Relaxed structures: C2/m Nb2Se(001) on C2/m MgMoO4(110)

2 cells of Nb2Se(001) on 1 of MgMoO4(110), with [010] along [1-10]; the film is strained by +0.9% and −2.6% in the plane and +1.0% along its normal. The learned potential PET-MAD placed the film on the substrate, for up to three pairs of terminations. DFT then relaxed up to 6 Å on each side of the interface, with the rest of the substrate held and the rest of the film rigid, and the same atoms of each slab alone.

The interface (12 Mg, 12 Mo, 32 Nb, 48 O and 16 Se atoms), relaxed in r2SCAN+rVV10:
120
Lattice="6.8867 0 0 1.5586 6.8432 0 0 0 50.4" pbc="T T F"
O 5.512 4.83 6.676
O 5.163 0.81 6.907
O 7.186 2.544 6.932
Mg 5.141 2.883 7.136
O 3.134 3.111 7.107
O 1.417 5.367 7.112
O 2.33 0.213 7.169
Mg 0.319 0.488 7.304
Mo 5.491 6.407 7.457
Mo 1.557 3.679 7.608
O 5.002 3.067 9.107
O 5.786 6.157 9.165
O 0.619 0.652 9.262
O 1.351 3.63 9.341
Mo 4.761 2.995 10.824
Mo 0.877 0.252 10.932
Mg 6.024 6.198 11.2
O 3.998 6.378 11.176
O 4.911 1.319 11.308
O 3.184 3.532 11.287
O 8.083 5.842 11.293
Mg 1.202 3.787 11.374
O 5.986 4.106 11.629
O 0.892 1.812 11.83
O 6.204 6.262 13.305
O 1.111 3.969 13.506
Mg 5.895 4.287 13.761
Mg 1.079 1.882 13.914
O 5.904 2.239 13.871
O 2.18 6.76 13.905
O 3.107 1.673 13.993
O 3.903 4.514 13.968
Mo 4.679 0.965 14.236
Mo 2.308 5.067 14.376
O 5.858 4.522 15.762
O 4.937 0.556 15.909
O 1.327 2.078 15.93
O 1.966 4.955 16.076
Mo 5.516 4.41 17.462
Mo 1.586 1.669 17.602
O 3.158 0.961 17.845
Mg 5.186 0.752 17.924
O 5.643 2.718 17.934
O 3.92 4.963 17.871
O 0.361 0.395 17.968
Mg 1.929 5.19 18.077
O 6.713 5.509 18.332
O 1.619 3.215 18.533
O 5.373 0.822 20.008
O 1.838 5.372 20.209
O 6.593 3.646 20.503
Mg 6.623 5.686 20.523
O 1.322 1.323 20.613
Mg 1.782 3.289 20.628
O 4.645 5.961 20.584
O 3.81 3.053 20.815
Mo 5.409 2.369 20.932
Mo 3.056 6.472 21.045
O 5.791 1.96 22.575
O 1.814 3.623 22.644
O 6.437 5.645 22.604
O 2.797 6.319 22.752
O 3.874 2.487 24.279
Mo 2.267 3.139 24.26
Mo 6.215 5.807 24.326
O 1.062 1.831 24.619
Mg 5.879 2.186 24.571
O 4.663 6.492 24.703
Mg 2.649 6.633 24.715
O 5.927 0.133 24.871
O 6.247 4.169 25.134
O 2.325 4.661 25.294
Se 4.226 2.243 27.389
Se 0.813 2.111 27.5
Nb 2.367 4.149 27.503
Nb 6.067 4.106 27.505
Se 4.202 6.037 27.856
Se 7.605 6.153 27.889
Nb 2.562 1.475 29.529
Nb 5.971 1.486 29.537
Nb 4.224 3.838 29.686
Nb 7.662 3.852 29.721
Nb 2.464 6.059 29.875
Nb 5.88 6.06 29.883
Nb 0.836 1.608 31.847
Nb 4.279 1.617 31.853
Nb 2.517 3.787 32.009
Nb 5.96 3.787 32.009
Nb 4.188 6.161 32.223
Nb 7.631 6.161 32.223
Se 2.543 1.575 33.844
Se 5.986 1.575 33.844
Se 2.489 5.472 34.228
Se 5.933 5.472 34.228
Nb 4.234 3.51 34.416
Nb 7.678 3.51 34.416
Nb 2.506 4.589 36.698
Nb 5.95 4.589 36.698
Se 0.806 2.631 36.882
Se 4.249 2.631 36.882
Se 4.197 6.527 37.272
Se 7.641 6.527 37.272
Nb 2.548 1.945 38.893
Nb 5.992 1.945 38.893
Nb 4.223 4.32 39.104
Nb 7.666 4.32 39.104
Nb 2.461 6.511 39.268
Nb 5.905 6.511 39.268
Nb 0.824 2 41.241
Nb 4.268 2 41.241
Nb 2.505 4.252 41.419
Nb 5.949 4.252 41.419
Nb 4.176 6.622 41.625
Nb 7.619 6.622 41.625
Se 2.529 1.977 43.308
Se 5.972 1.977 43.308
Nb 4.226 3.957 43.484
Nb 7.669 3.957 43.484
Se 2.484 5.921 43.691
Se 5.927 5.921 43.691

The slab of C2/m MgMoO4(110) alone (12 Mg, 12 Mo and 48 O atoms), relaxed in r2SCAN+rVV10:
72
Lattice="6.8867 0 0 1.5586 6.8432 0 0 0 32" pbc="T T F"
O 5.512 4.83 6.756
O 5.163 0.81 6.987
O 7.186 2.544 7.011
O 2.33 0.213 7.248
Mg 5.141 2.883 7.215
O 3.134 3.111 7.186
O 1.417 5.367 7.191
Mg 0.319 0.488 7.383
Mo 5.491 6.407 7.537
Mo 1.557 3.679 7.687
O 5.002 3.067 9.186
O 5.786 6.157 9.245
O 0.619 0.652 9.341
O 1.351 3.63 9.421
Mo 4.761 2.995 10.903
Mo 0.877 0.252 11.012
Mg 6.024 6.198 11.28
O 3.998 6.378 11.255
O 4.911 1.319 11.388
O 3.184 3.532 11.367
O 8.083 5.842 11.372
Mg 1.202 3.787 11.453
O 5.986 4.106 11.708
O 0.892 1.812 11.909
O 6.204 6.262 13.384
O 1.111 3.969 13.586
Mg 5.895 4.287 13.841
Mg 1.079 1.882 13.993
O 5.904 2.239 13.95
O 3.903 4.514 14.047
O 2.18 6.76 13.984
O 3.107 1.673 14.072
Mo 4.679 0.965 14.315
Mo 2.308 5.067 14.456
O 5.858 4.522 15.842
O 4.937 0.556 15.988
O 1.327 2.078 16.009
O 1.966 4.955 16.155
Mo 5.516 4.41 17.541
Mo 1.586 1.669 17.682
O 3.158 0.961 17.925
O 0.361 0.395 18.047
Mg 5.186 0.752 18.004
O 5.643 2.718 18.013
O 3.92 4.963 17.95
Mg 1.929 5.19 18.156
O 6.713 5.509 18.411
O 1.619 3.215 18.613
O 5.373 0.822 20.087
O 1.838 5.372 20.289
O 1.342 1.311 20.625
O 6.633 3.639 20.639
Mg 6.627 5.691 20.575
O 4.639 5.936 20.631
Mg 1.805 3.273 20.717
O 3.835 3.098 20.761
Mo 5.399 2.378 20.989
Mo 3.065 6.475 21.102
O 6.463 5.856 22.598
O 5.66 1.967 22.658
O 2.02 3.319 22.762
O 2.817 6.379 22.819
Mo 6.264 5.797 24.331
Mo 2.322 3.066 24.467
Mg 5.939 2.145 24.616
O 3.924 2.413 24.745
O 6.409 4.107 24.821
O 4.693 6.368 24.842
Mg 2.687 6.583 24.792
O 5.966 0.082 25.007
O 1.1 1.816 25.025
O 2.31 4.637 25.261

The strained slab of C2/m Nb2Se(001) alone (32 Nb and 16 Se atoms), relaxed in r2SCAN+rVV10:
48
Lattice="6.8867 0 0 1.5586 6.8432 0 0 0 30.24" pbc="T T F"
Se 0.779 2.193 6.976
Se 4.222 2.193 6.976
Nb 2.478 4.135 7.201
Nb 5.921 4.135 7.201
Se 4.17 6.125 7.384
Se 7.613 6.125 7.384
Nb 2.532 1.475 9.063
Nb 5.975 1.475 9.063
Nb 4.21 3.858 9.277
Nb 7.653 3.858 9.277
Nb 2.436 6.079 9.429
Nb 5.88 6.079 9.429
Nb 0.822 1.612 11.411
Nb 4.266 1.612 11.411
Nb 2.502 3.788 11.574
Nb 5.946 3.788 11.574
Nb 4.173 6.162 11.788
Nb 7.617 6.162 11.788
Se 2.528 1.576 13.409
Se 5.972 1.576 13.409
Se 2.475 5.473 13.793
Se 5.918 5.473 13.793
Nb 4.22 3.511 13.981
Nb 7.663 3.511 13.981
Nb 2.492 4.589 16.264
Nb 5.935 4.589 16.264
Se 0.791 2.631 16.447
Se 4.235 2.631 16.447
Se 4.183 6.528 16.837
Se 7.626 6.528 16.837
Nb 2.534 1.946 18.459
Nb 5.977 1.946 18.459
Nb 4.208 4.321 18.669
Nb 7.651 4.321 18.669
Nb 2.447 6.512 18.833
Nb 5.89 6.512 18.833
Nb 0.81 2.001 20.807
Nb 4.253 2.001 20.807
Nb 2.491 4.253 20.985
Nb 5.934 4.253 20.985
Nb 4.161 6.623 21.19
Nb 7.604 6.623 21.19
Se 2.514 1.978 22.873
Se 5.958 1.978 22.873
Nb 4.211 3.958 23.05
Nb 7.654 3.958 23.05
Se 2.469 5.922 23.256
Se 5.913 5.922 23.256
